Relaxed structures from a DFT study of SiMe2(NMe2)2 adsorbed on fluorinated wurtzite ZnO(10-10), with 11.9 F per nm²

They can include metastable forms and reference structures, such as a clean host or a free molecule. Learned potentials proposed many of the starting structures, and made any amorphous part.

A slab (C6F32H18N2O48SiZn64), relaxed in r2SCAN+rVV10 with the first 72 atoms held:
171
Lattice="12.9027 0 0 0 10.3924 0 0 0 34" pbc="T T F"
F 0.228 5.084 5
F 6.679 5.086 5.002
F 0.231 10.291 5
F 6.679 10.28 5.001
F 3.348 4.795 5.56
F 9.8 4.792 5.567
F 3.35 9.99 5.565
F 9.803 9.985 5.575
Zn 5.143 0.086 6.165
Zn 11.598 0.092 6.163
Zn 5.142 5.278 6.165
Zn 11.596 5.282 6.166
Zn 1.609 5.006 6.352
Zn 8.059 5.004 6.354
Zn 1.609 10.204 6.354
Zn 8.057 10.197 6.355
O 4.894 1.881 6.752
O 11.345 1.885 6.753
O 4.891 7.072 6.755
O 11.343 7.074 6.755
F 1.657 1.815 6.924
F 8.106 1.809 6.923
F 1.655 7.01 6.924
F 8.105 7.008 6.924
Zn 6.365 2.623 7.646
Zn 12.816 2.628 7.646
O 0.067 4.546 7.565
O 6.515 4.541 7.564
Zn 6.362 7.818 7.645
Zn 12.815 7.821 7.645
O 0.065 9.74 7.562
O 6.511 9.736 7.564
Zn 3.394 2.386 7.68
Zn 9.843 2.387 7.68
Zn 3.392 7.582 7.68
Zn 9.842 7.583 7.68
F 2.96 4.326 7.984
F 9.396 4.321 7.989
F 2.952 9.521 7.987
F 9.393 9.515 7.994
Zn 0.012 5.168 9.414
Zn 6.463 5.165 9.413
Zn 0.011 10.362 9.412
Zn 6.462 10.361 9.413
O 0.015 1.943 9.505
O 6.466 1.941 9.506
O 0.015 7.141 9.506
O 6.466 7.138 9.506
O 3.229 1.921 9.574
O 9.68 1.92 9.573
O 3.228 7.118 9.574
O 9.68 7.115 9.574
Zn 3.212 5.186 9.766
Zn 9.664 5.185 9.766
Zn 3.213 10.382 9.767
Zn 9.664 10.382 9.767
Zn 1.595 2.583 10.441
Zn 4.875 2.57 10.447
Zn 8.046 2.583 10.441
Zn 11.327 2.569 10.447
Zn 1.595 7.781 10.441
Zn 4.876 7.765 10.447
Zn 8.047 7.78 10.441
Zn 11.326 7.766 10.447
O 1.552 4.545 10.519
O 4.884 4.542 10.481
O 8.002 4.544 10.52
O 11.336 4.541 10.481
O 1.551 9.742 10.519
O 4.884 9.737 10.481
O 8.002 9.741 10.52
O 11.336 9.738 10.481
O 11.329 1.943 12.342
O 1.544 1.953 12.309
O 4.882 1.961 12.34
O 8.009 1.957 12.315
Zn 4.894 5.183 12.346
O 4.905 7.149 12.312
O 1.602 7.152 12.296
O 8.023 7.16 12.311
Zn 4.896 10.379 12.334
Zn 1.549 5.193 12.384
Zn 8.018 5.196 12.375
Zn 11.359 5.167 12.352
O 11.361 7.148 12.356
Zn 1.542 10.38 12.383
Zn 8.029 10.384 12.38
Zn 11.34 10.362 12.354
Zn 3.203 2.627 13.028
Zn 9.667 2.605 13.071
Zn 3.24 7.79 13.078
Zn 9.684 7.768 13.093
O 9.682 4.545 13.219
O 3.227 4.559 13.223
O 3.226 9.74 13.186
O 9.682 9.716 13.247
O 12.901 4.525 13.34
O 6.454 4.553 13.332
O 6.453 9.752 13.323
Zn 0.006 2.561 13.424
Zn 6.461 2.585 13.4
Zn 0.057 7.763 13.412
Zn 6.46 7.779 13.377
O 12.884 9.735 13.362
F 2.99 1.813 14.829
F 9.438 1.747 14.866
F 3.443 7.008 14.888
F 9.376 6.952 14.889
Zn 3.378 4.998 15.121
Zn 9.845 5.034 15.109
O 0.447 7.059 15.144
Zn 9.828 10.132 15.136
Zn 3.41 10.254 15.052
Zn 6.31 0.059 15.166
Zn 6.334 5.219 15.188
Zn 12.822 5.262 15.212
O 6.438 7.147 15.215
Zn 12.752 10.341 15.242
O 0.043 1.895 15.259
O 6.499 1.975 15.253
F 1.685 9.767 15.847
F 1.676 4.36 15.895
F 8.11 4.431 15.893
F 8.048 9.711 15.9
O 11.335 4.466 16.034
O 4.865 4.488 16.097
O 4.843 9.709 16.06
O 11.26 9.779 16.229
Zn 1.594 2.378 16.446
Zn 8.055 2.425 16.432
Zn 7.837 7.697 16.429
Zn 1.555 7.774 16.473
Zn 4.948 7.855 16.527
Zn 11.567 2.641 16.553
Zn 5.119 2.687 16.646
F 3.328 2.18 17.282
F 9.782 2.257 17.308
F 3.206 7.474 17.363
F 9.442 7.738 17.376
Zn 11.276 8.488 17.662
F 0.188 2.529 17.806
F 6.679 2.485 17.814
F 6.434 7.687 17.796
F 0.362 8.459 17.821
H 12.619 5.302 18.045
H 10.257 5.232 18.238
H 9.185 0.006 18.932
H 11.306 0.953 18.955
C 12.69 5.841 18.994
H 0.682 6.457 18.993
C 10.305 5.775 19.185
N 11.481 6.667 19.168
H 9.384 6.34 19.299
H 12.746 0.038 19.407
N 10.918 9.366 19.541
H 8.876 8.776 19.553
C 11.704 0.219 19.658
C 9.479 9.671 19.693
H 12.777 5.085 19.785
H 10.38 5.041 19.997
H 1.029 8.473 20.191
Si 11.523 7.923 20.415
H 11.638 0.643 20.667
H 9.269 10.1 20.678
C 0.349 8.224 21.006
H 0.732 7.332 21.508
H 9.362 7.342 21.542
H 0.365 9.042 21.73
C 10.396 7.517 21.837
H 10.752 6.618 22.347
H 10.402 8.33 22.567

A slab (C6F32H18N2O48SiZn64), relaxed in r2SCAN+rVV10 with the first 72 atoms held:
171
Lattice="12.9027 0 0 0 10.3924 0 0 0 34" pbc="T T F"
F 0.228 5.084 5
F 6.679 5.086 5.002
F 0.231 10.291 5
F 6.679 10.28 5.001
F 3.348 4.795 5.56
F 9.8 4.792 5.567
F 3.35 9.99 5.565
F 9.803 9.985 5.575
Zn 5.143 0.086 6.165
Zn 11.598 0.092 6.163
Zn 5.142 5.278 6.165
Zn 11.596 5.282 6.166
Zn 1.609 5.006 6.352
Zn 8.059 5.004 6.354
Zn 1.609 10.204 6.354
Zn 8.057 10.197 6.355
O 4.894 1.881 6.752
O 11.345 1.885 6.753
O 4.891 7.072 6.755
O 11.343 7.074 6.755
F 1.657 1.815 6.924
F 8.106 1.809 6.923
F 1.655 7.01 6.924
F 8.105 7.008 6.924
Zn 6.365 2.623 7.646
Zn 12.816 2.628 7.646
O 0.067 4.546 7.565
O 6.515 4.541 7.564
Zn 6.362 7.818 7.645
Zn 12.815 7.821 7.645
O 0.065 9.74 7.562
O 6.511 9.736 7.564
Zn 3.394 2.386 7.68
Zn 9.843 2.387 7.68
Zn 3.392 7.582 7.68
Zn 9.842 7.583 7.68
F 2.96 4.326 7.984
F 9.396 4.321 7.989
F 2.952 9.521 7.987
F 9.393 9.515 7.994
Zn 0.012 5.168 9.414
Zn 6.463 5.165 9.413
Zn 0.011 10.362 9.412
Zn 6.462 10.361 9.413
O 0.015 1.943 9.505
O 6.466 1.941 9.506
O 0.015 7.141 9.506
O 6.466 7.138 9.506
O 3.229 1.921 9.574
O 9.68 1.92 9.573
O 3.228 7.118 9.574
O 9.68 7.115 9.574
Zn 3.212 5.186 9.766
Zn 9.664 5.185 9.766
Zn 3.213 10.382 9.767
Zn 9.664 10.382 9.767
Zn 1.595 2.583 10.441
Zn 4.875 2.57 10.447
Zn 8.046 2.583 10.441
Zn 11.327 2.569 10.447
Zn 1.595 7.781 10.441
Zn 4.876 7.765 10.447
Zn 8.047 7.78 10.441
Zn 11.326 7.766 10.447
O 1.552 4.545 10.519
O 4.884 4.542 10.481
O 8.002 4.544 10.52
O 11.336 4.541 10.481
O 1.551 9.742 10.519
O 4.884 9.737 10.481
O 8.002 9.741 10.52
O 11.336 9.738 10.481
O 1.573 1.964 12.312
O 8.055 1.955 12.296
O 11.356 1.953 12.312
Zn 11.346 5.182 12.334
O 4.878 7.138 12.342
O 7.995 7.149 12.309
O 1.558 7.153 12.314
O 11.333 7.157 12.34
Zn 11.344 10.379 12.347
Zn 1.566 0 12.375
O 4.909 1.952 12.357
Zn 1.579 5.187 12.381
Zn 4.888 5.165 12.354
Zn 7.993 5.184 12.382
Zn 4.907 10.363 12.352
Zn 8 10.389 12.384
Zn 9.654 7.822 13.029
Zn 3.233 2.572 13.096
Zn 9.691 2.593 13.078
Zn 3.216 7.801 13.07
O 9.676 4.543 13.188
O 3.23 9.742 13.218
O 9.678 9.755 13.223
O 3.231 4.52 13.251
O 0.001 4.556 13.321
O 0.003 9.749 13.332
O 6.449 9.722 13.341
Zn 0.009 2.583 13.376
Zn 6.509 2.565 13.411
O 6.433 4.538 13.362
Zn 0.01 7.781 13.4
Zn 6.457 7.758 13.423
F 9.44 7.007 14.83
F 2.926 1.755 14.893
F 9.898 1.811 14.887
F 2.988 6.946 14.866
O 6.901 1.861 15.142
Zn 3.379 4.938 15.139
Zn 9.857 5.056 15.055
Zn 3.393 10.228 15.109
Zn 9.83 10.194 15.121
Zn 12.786 0.023 15.188
Zn 6.37 0.065 15.214
O 12.891 1.952 15.214
Zn 6.303 5.147 15.24
Zn 12.759 5.256 15.164
O 6.496 7.093 15.258
O 0.047 7.172 15.253
F 1.596 4.52 15.896
F 8.134 4.567 15.856
F 1.659 9.626 15.892
F 8.128 9.557 15.897
O 4.883 9.66 16.035
O 11.293 4.512 16.059
O 11.317 9.685 16.097
O 4.812 4.593 16.234
Zn 1.386 2.506 16.427
Zn 1.603 7.619 16.432
Zn 8.045 7.576 16.447
Zn 8.005 2.572 16.477
Zn 11.399 2.658 16.526
Zn 5.114 7.835 16.552
Zn 11.57 7.883 16.647
F 9.779 7.376 17.282
F 3.33 7.451 17.308
F 9.658 2.276 17.363
F 2.988 2.568 17.375
Zn 4.823 3.307 17.671
F 12.885 2.49 17.795
F 6.807 3.234 17.832
F 0.228 7.679 17.814
F 6.639 7.723 17.806
H 6.103 0.088 18.064
H 3.74 0.059 18.247
H 2.778 5.262 18.929
C 6.182 0.625 19.013
H 7.087 1.227 19.011
H 4.919 6.157 18.978
C 3.796 0.598 19.196
N 4.987 1.47 19.186
H 2.884 1.178 19.31
H 6.332 5.207 19.441
H 2.422 3.643 19.538
N 4.479 4.184 19.55
C 3.045 4.522 19.688
C 5.291 5.411 19.68
H 6.258 10.26 19.804
H 3.856 10.252 20.005
H 7.464 3.226 20.221
Si 5.044 2.727 20.429
H 2.835 4.951 20.674
H 5.224 5.831 20.691
C 6.775 2.991 21.031
H 7.135 2.09 21.533
H 2.858 2.204 21.536
C 3.894 2.352 21.842
H 6.805 3.807 21.757
H 4.22 1.444 22.357
H 3.914 3.167 22.57

A slab (C6F32H18N2O48SiZn64), relaxed in r2SCAN+rVV10 with the first 72 atoms held:
171
Lattice="12.9027 0 0 0 10.3924 0 0 0 34" pbc="T T F"
F 0.228 5.084 5
F 6.679 5.086 5.002
F 0.231 10.291 5
F 6.679 10.28 5.001
F 3.348 4.795 5.56
F 9.8 4.792 5.567
F 3.35 9.99 5.565
F 9.803 9.985 5.575
Zn 5.143 0.086 6.165
Zn 11.598 0.092 6.163
Zn 5.142 5.278 6.165
Zn 11.596 5.282 6.166
Zn 1.609 5.006 6.352
Zn 8.059 5.004 6.354
Zn 1.609 10.204 6.354
Zn 8.057 10.197 6.355
O 4.894 1.881 6.752
O 11.345 1.885 6.753
O 4.891 7.072 6.755
O 11.343 7.074 6.755
F 1.657 1.815 6.924
F 8.106 1.809 6.923
F 1.655 7.01 6.924
F 8.105 7.008 6.924
Zn 6.365 2.623 7.646
Zn 12.816 2.628 7.646
O 0.067 4.546 7.565
O 6.515 4.541 7.564
Zn 6.362 7.818 7.645
Zn 12.815 7.821 7.645
O 0.065 9.74 7.562
O 6.511 9.736 7.564
Zn 3.394 2.386 7.68
Zn 9.843 2.387 7.68
Zn 3.392 7.582 7.68
Zn 9.842 7.583 7.68
F 2.96 4.326 7.984
F 9.396 4.321 7.989
F 2.952 9.521 7.987
F 9.393 9.515 7.994
Zn 0.012 5.168 9.414
Zn 6.463 5.165 9.413
Zn 0.011 10.362 9.412
Zn 6.462 10.361 9.413
O 0.015 1.943 9.505
O 6.466 1.941 9.506
O 0.015 7.141 9.506
O 6.466 7.138 9.506
O 3.229 1.921 9.574
O 9.68 1.92 9.573
O 3.228 7.118 9.574
O 9.68 7.115 9.574
Zn 3.212 5.186 9.766
Zn 9.664 5.185 9.766
Zn 3.213 10.382 9.767
Zn 9.664 10.382 9.767
Zn 1.595 2.583 10.441
Zn 4.875 2.57 10.447
Zn 8.046 2.583 10.441
Zn 11.327 2.569 10.447
Zn 1.595 7.781 10.441
Zn 4.876 7.765 10.447
Zn 8.047 7.78 10.441
Zn 11.326 7.766 10.447
O 1.552 4.545 10.519
O 4.884 4.542 10.481
O 8.002 4.544 10.52
O 11.336 4.541 10.481
O 1.551 9.742 10.519
O 4.884 9.737 10.481
O 8.002 9.741 10.52
O 11.336 9.738 10.481
O 1.55 1.947 12.306
O 11.329 1.941 12.341
O 4.881 1.952 12.34
O 8.005 1.955 12.313
Zn 4.89 5.179 12.349
O 1.617 7.149 12.289
O 4.91 7.147 12.313
O 8.022 7.165 12.312
Zn 4.883 10.369 12.346
Zn 11.344 10.363 12.348
Zn 1.555 5.191 12.385
Zn 8.009 5.201 12.375
Zn 11.355 5.175 12.35
O 11.359 7.157 12.355
Zn 1.551 10.377 12.381
Zn 8.018 10.383 12.379
Zn 3.206 2.613 13.046
Zn 9.665 2.623 13.047
Zn 3.247 7.778 13.093
Zn 9.682 7.769 13.096
O 3.226 4.548 13.229
O 9.677 4.558 13.211
O 3.216 9.729 13.217
O 9.683 9.722 13.248
O 6.452 4.548 13.334
O 12.9 4.539 13.331
O 6.449 9.751 13.332
Zn 0.011 2.583 13.406
Zn 6.458 2.578 13.406
Zn 0.067 7.744 13.399
Zn 6.46 7.775 13.388
O 12.887 9.72 13.357
F 2.999 1.78 14.841
F 9.414 1.807 14.853
F 9.383 6.937 14.885
F 3.509 6.996 14.892
Zn 3.368 4.996 15.127
Zn 9.845 5.011 15.116
O 0.493 7.018 15.107
Zn 3.365 10.214 15.099
Zn 9.815 10.214 15.105
Zn 6.303 0.048 15.18
O 0.08 1.923 15.23
Zn 6.327 5.223 15.188
Zn 12.805 5.244 15.231
O 6.468 7.148 15.228
Zn 12.778 10.384 15.193
O 6.489 1.966 15.261
F 1.676 4.364 15.921
F 8.101 4.44 15.902
F 1.635 9.728 15.947
F 8.07 9.698 15.902
O 11.333 4.396 16.007
O 4.862 4.486 16.097
O 4.835 9.698 16.071
O 11.251 10.053 16.253
Zn 8.028 2.443 16.447
Zn 7.898 7.681 16.433
Zn 1.584 2.388 16.461
Zn 11.544 2.569 16.543
Zn 1.475 7.725 16.533
Zn 4.96 7.845 16.532
Zn 5.101 2.683 16.647
F 3.314 2.184 17.293
F 9.746 2.236 17.315
F 9.559 7.7 17.338
F 3.171 7.516 17.352
Zn 11.161 8.814 17.689
F 0.154 2.415 17.804
F 6.652 2.484 17.827
F 6.479 7.705 17.786
F 0.054 8.068 17.822
H 10.924 5.685 18.243
H 9.078 0.147 18.619
H 11.231 1.044 19.086
H 8.592 6.141 19.058
C 11.242 5.726 19.293
H 12.278 6.063 19.319
H 8.598 8.965 19.287
C 9.221 9.844 19.45
N 10.654 9.451 19.534
H 12.528 0.038 19.746
H 11.206 4.703 19.686
C 11.466 0.269 19.817
C 9.004 6.154 20.074
N 10.386 6.601 20.082
H 0.434 8.05 20.171
H 8.906 10.347 20.368
H 8.929 5.137 20.477
H 8.373 6.804 20.68
Si 10.912 8.086 20.729
H 11.249 0.665 20.815
C 12.733 8.047 21.079
H 0.072 7.144 21.644
H 0.129 8.905 21.686
H 8.851 8.523 22.093
C 9.93 8.532 22.247
H 10.201 9.528 22.607
H 10.157 7.822 23.044

A slab (C6F32H18N2O48SiZn64), relaxed in r2SCAN+rVV10 with the first 72 atoms held:
171
Lattice="12.9027 0 0 0 10.3924 0 0 0 34" pbc="T T F"
F 0.228 5.084 5
F 6.679 5.086 5.002
F 0.231 10.291 5
F 6.679 10.28 5.001
F 3.348 4.795 5.56
F 9.8 4.792 5.567
F 3.35 9.99 5.565
F 9.803 9.985 5.575
Zn 5.143 0.086 6.165
Zn 11.598 0.092 6.163
Zn 5.142 5.278 6.165
Zn 11.596 5.282 6.166
Zn 1.609 5.006 6.352
Zn 8.059 5.004 6.354
Zn 1.609 10.204 6.354
Zn 8.057 10.197 6.355
O 4.894 1.881 6.752
O 11.345 1.885 6.753
O 4.891 7.072 6.755
O 11.343 7.074 6.755
F 1.657 1.815 6.924
F 8.106 1.809 6.923
F 1.655 7.01 6.924
F 8.105 7.008 6.924
Zn 6.365 2.623 7.646
Zn 12.816 2.628 7.646
O 0.067 4.546 7.565
O 6.515 4.541 7.564
Zn 6.362 7.818 7.645
Zn 12.815 7.821 7.645
O 0.065 9.74 7.562
O 6.511 9.736 7.564
Zn 3.394 2.386 7.68
Zn 9.843 2.387 7.68
Zn 3.392 7.582 7.68
Zn 9.842 7.583 7.68
F 2.96 4.326 7.984
F 9.396 4.321 7.989
F 2.952 9.521 7.987
F 9.393 9.515 7.994
Zn 0.012 5.168 9.414
Zn 6.463 5.165 9.413
Zn 0.011 10.362 9.412
Zn 6.462 10.361 9.413
O 0.015 1.943 9.505
O 6.466 1.941 9.506
O 0.015 7.141 9.506
O 6.466 7.138 9.506
O 3.229 1.921 9.574
O 9.68 1.92 9.573
O 3.228 7.118 9.574
O 9.68 7.115 9.574
Zn 3.212 5.186 9.766
Zn 9.664 5.185 9.766
Zn 3.213 10.382 9.767
Zn 9.664 10.382 9.767
Zn 1.595 2.583 10.441
Zn 4.875 2.57 10.447
Zn 8.046 2.583 10.441
Zn 11.327 2.569 10.447
Zn 1.595 7.781 10.441
Zn 4.876 7.765 10.447
Zn 8.047 7.78 10.441
Zn 11.326 7.766 10.447
O 1.552 4.545 10.519
O 4.884 4.542 10.481
O 8.002 4.544 10.52
O 11.336 4.541 10.481
O 1.551 9.742 10.519
O 4.884 9.737 10.481
O 8.002 9.741 10.52
O 11.336 9.738 10.481
O 1.613 1.953 12.288
O 4.907 1.953 12.311
O 8.029 1.965 12.316
Zn 4.885 5.177 12.339
O 1.544 7.145 12.307
O 11.325 7.139 12.342
O 4.878 7.152 12.339
O 8.009 7.154 12.314
Zn 4.89 10.38 12.346
Zn 8.014 0 12.375
O 11.36 1.953 12.357
Zn 1.542 5.182 12.383
Zn 8.028 5.188 12.381
Zn 11.338 5.166 12.354
Zn 1.553 10.389 12.383
Zn 11.359 10.363 12.352
Zn 3.201 7.818 13.034
Zn 3.242 2.587 13.089
Zn 9.686 2.57 13.104
Zn 9.665 7.809 13.07
O 3.217 4.537 13.203
O 9.68 9.749 13.222
O 3.227 9.751 13.226
O 9.683 4.519 13.254
O 6.45 4.558 13.321
O 0.002 9.719 13.329
O 6.451 9.748 13.33
Zn 0.064 2.565 13.396
Zn 6.46 2.585 13.374
O 12.882 4.538 13.367
Zn 0.006 7.758 13.418
Zn 6.456 7.78 13.395
F 2.982 6.995 14.832
F 3.495 1.802 14.89
F 9.403 1.776 14.923
F 9.425 6.948 14.861
O 0.514 1.844 15.101
Zn 9.826 4.949 15.137
Zn 3.379 5.041 15.075
Zn 3.372 10.188 15.125
Zn 9.848 10.234 15.116
Zn 6.325 0.026 15.184
Zn 12.838 0.069 15.203
O 6.45 1.952 15.212
Zn 12.745 5.146 15.24
Zn 6.299 5.257 15.164
O 0.049 7.09 15.249
O 6.488 7.174 15.25
F 8.043 4.519 15.895
F 1.659 4.564 15.913
F 1.679 9.541 15.908
F 8.107 9.647 15.887
O 11.356 9.656 16.004
O 4.836 4.509 16.058
O 4.863 9.682 16.099
O 11.25 4.639 16.259
Zn 7.841 2.508 16.425
Zn 8.038 7.641 16.419
Zn 1.535 2.555 16.497
Zn 4.945 2.654 16.519
Zn 1.589 7.561 16.453
Zn 11.574 7.836 16.54
Zn 5.11 7.88 16.648
F 3.324 7.365 17.285
F 9.771 7.541 17.282
F 3.199 2.29 17.361
F 9.403 2.593 17.445
Zn 11.215 3.384 17.726
F 6.43 2.487 17.794
F 0.235 3.04 17.826
F 0.17 7.653 17.81
F 6.673 7.679 17.813
H 10.667 10.232 18.124
H 12.889 0.431 18.79
H 9.895 5.967 18.815
H 9.266 0.63 18.854
C 10.285 0.299 19.039
H 8.775 4.62 19.076
H 12.202 5.769 19.276
N 11.147 1.431 19.41
C 9.644 5.14 19.479
N 10.797 4.215 19.571
C 12.504 0.943 19.677
H 8.091 2.455 19.755
H 10.271 9.925 19.826
H 0.279 1.764 19.902
H 12.869 4.312 20.013
C 12.001 4.968 19.992
H 12.518 0.224 20.507
Si 10.486 2.67 20.451
H 9.386 5.551 20.461
C 8.661 2.452 20.685
H 11.861 5.415 20.982
H 8.472 1.5 21.188
H 8.264 3.244 21.324
H 12.438 2.844 22.015
C 11.357 2.73 22.096
H 11.163 1.805 22.645
H 10.979 3.556 22.703
